Relaxed crystal structures

NaBeCrF5 (C2/c), relaxed in r2SCAN+U:
{"group": "C2/c", "cell": {"a": 6.523, "b": 9.138, "c": 7.088, "beta": 114.19}, "sites": [["Na", "4e", 0, 0.1712, 0.25], ["Cr", "4b", 0.5, 0, 0.5], ["Be", "4e", 0, 0.1651, 0.75], ["F", "4e", 0.5, 0.0868, 0.75], ["F", "8f", 0.1741, 0.0555, 0.9089], ["F", "8f", 0.3903, 0.2414, 0.3632]]}

NaCrZrF7 (Cmcm), relaxed in r2SCAN+U:
{"group": "Cmcm", "cell": {"a": 6.758, "b": 10.614, "c": 7.957}, "sites": [["Na", "4a", 0, 0, 0], ["Cr", "4c", 0, 0.3025, 0.25], ["Zr", "4c", 0, 0.6923, 0.25], ["F", "4c", 0, 0.5027, 0.25], ["F", "8g", 0.3226, 0.3533, 0.25], ["F", "8g", 0.2007, 0.1357, 0.25], ["F", "8f", 0, 0.2964, 0.0041]]}

NaCrZrF7 (C2/m), relaxed in r2SCAN+U:
{"group": "C2/m", "cell": {"a": 11.068, "b": 6.549, "c": 7.879, "beta": 104.88}, "sites": [["Na", "2a", 0, 0, 0], ["Na", "2c", 0, 0, 0.5], ["Cr", "4i", 0.3226, 0, 0.2754], ["Zr", "4i", 0.3174, 0, 0.7533], ["F", "4i", 0.3199, 0, 1.0158], ["F", "4i", 0.2437, 0, 0.4818], ["F", "4i", 0.4696, 0, 0.6583], ["F", "8j", 0.1133, 0.2189, 0.1797], ["F", "8j", 0.1557, 0.1946, 0.7119]]}

NaAlCrF6 (P42nm), relaxed in r2SCAN+U:
{"group": "P4_2nm", "cell": {"a": 4.705, "c": 9.518}, "sites": [["Al", "2a", 0, 0, 0], ["Cr", "2a", 0, 0, 0.3389], ["Na", "2a", 0, 0, 0.6654], ["F", "4c", 0.1797, 0.1797, 0.1414], ["F", "4c", 0.2317, 0.2317, 0.492], ["F", "4c", 0.1968, 0.1968, 0.8593]]}

NaAlCrF6 (Pc), relaxed in r2SCAN+U:
{"group": "Pn", "cell": {"a": 4.739, "b": 4.739, "c": 9.432, "beta": 91.79}, "sites": [["Al", "2a", 0, 0.2683, 0], ["Cr", "2a", 0.0065, 0.2634, 0.3365], ["Na", "2a", 0.0018, 0.2213, 0.667], ["F", "2a", 0.1752, 0.4682, 0.1356], ["F", "2a", 0.8333, 0.0977, 0.1547], ["F", "2a", 0.2138, 0.4693, 0.4913], ["F", "2a", 0.7663, -0.0076, 0.4976], ["F", "2a", 0.1725, 0.458, 0.8564], ["F", "2a", 0.7962, 0.063, 0.8672]]}

NaScCrF6 (Pc), relaxed in r2SCAN+U:
{"group": "Pn", "cell": {"a": 4.874, "b": 4.895, "c": 9.999, "beta": 91.82}, "sites": [["Sc", "2a", 0, 0.2675, 0], ["Cr", "2a", 0.0003, 0.2535, 0.3357], ["Na", "2a", 0.0073, 0.2293, 0.6679], ["F", "2a", 0.1752, 0.4778, 0.1469], ["F", "2a", 0.83, 0.0893, 0.1664], ["F", "2a", 0.191, 0.4473, 0.4871], ["F", "2a", 0.7927, 0.0073, 0.4998], ["F", "2a", 0.1909, 0.468, 0.848], ["F", "2a", 0.7925, 0.043, 0.8529]]}

NaAlCrF6 (C2/c), relaxed in r2SCAN+U:
{"group": "C2/c", "cell": {"a": 5.409, "b": 8.833, "c": 9.338, "beta": 91.01}, "sites": [["Na", "4a", 0, 0, 0], ["Cr", "4e", 0, 0.3302, 0.25], ["Al", "4e", 0, 0.6668, 0.25], ["F", "8f", 0.3691, 0.0111, 0.142], ["F", "8f", 0.7923, 0.169, 0.1514], ["F", "8f", 0.8715, 0.8039, 0.1327]]}

NaAlCrF6 (P-421m), relaxed in r2SCAN+U:
{"group": "P-42_1m", "cell": {"a": 4.848, "c": 9.32}, "sites": [["Al", "2c", 0, 0.5, 0.2595], ["Cr", "2c", 0, 0.5, 0.59], ["Na", "2c", 0, 0.5, 0.9246], ["F", "4e", 0.1732, 0.6732, 0.4138], ["F", "4e", 0.2284, 0.7284, 0.7291], ["F", "4e", 0.1843, 0.6843, 0.1302]]}

NaAlCrF6 (Pc), relaxed in PBE+U:
{"group": "Pn", "cell": {"a": 4.829, "b": 4.841, "c": 9.585, "beta": 92.14}, "sites": [["Al", "2a", 0, 0.2672, 0], ["Cr", "2a", 0.006, 0.2651, 0.3363], ["Na", "2a", -0.0002, 0.221, 0.6669], ["F", "2a", 0.1769, 0.4619, 0.1358], ["F", "2a", 0.8313, 0.1022, 0.1552], ["F", "2a", 0.2178, 0.4677, 0.4898], ["F", "2a", 0.7594, -0.0046, 0.4976], ["F", "2a", 0.1741, 0.454, 0.8577], ["F", "2a", 0.7921, 0.066, 0.8682]]}

NaAlCrF6 (Pc), relaxed in PBEsol:
{"group": "Pn", "cell": {"a": 4.732, "b": 4.744, "c": 9.478, "beta": 92.12}, "sites": [["Al", "2a", 0, 0.2703, 0], ["Cr", "2a", 0.0052, 0.2631, 0.3368], ["Na", "2a", 0.0022, 0.2187, 0.6672], ["F", "2a", 0.1755, 0.4711, 0.1347], ["F", "2a", 0.8327, 0.1029, 0.1562], ["F", "2a", 0.213, 0.4666, 0.4891], ["F", "2a", 0.7636, -0.0078, 0.4975], ["F", "2a", 0.177, 0.46, 0.8557], ["F", "2a", 0.7905, 0.0608, 0.8674]]}
